Relaxed structures from a DFT study of the gas-phase addition OsO4 + Si2H6 → OsO2(SiH3O)2

They can include metastable forms and fragments. Learned potentials proposed many of the starting structures.

A free molecule (6 H, 4 O, 1 Os and 2 Si atoms, singlet), relaxed in ωB97X-D3(BJ):
13
pbc="F F F"
Os -1.62 0.29 0.27
O -2.088 0.346 1.878
O -2.427 1.118 -0.944
O -1.249 -1.478 -0.257
Si 0.263 -2.12 -0.613
H 0.895 -1.487 -1.794
H 1.177 -2.126 0.553
H -0.074 -3.525 -0.956
O 0.267 0.401 0.073
Si 1.047 1.844 0.384
H 0.514 2.892 -0.522
H 2.487 1.609 0.134
H 0.808 2.236 1.795
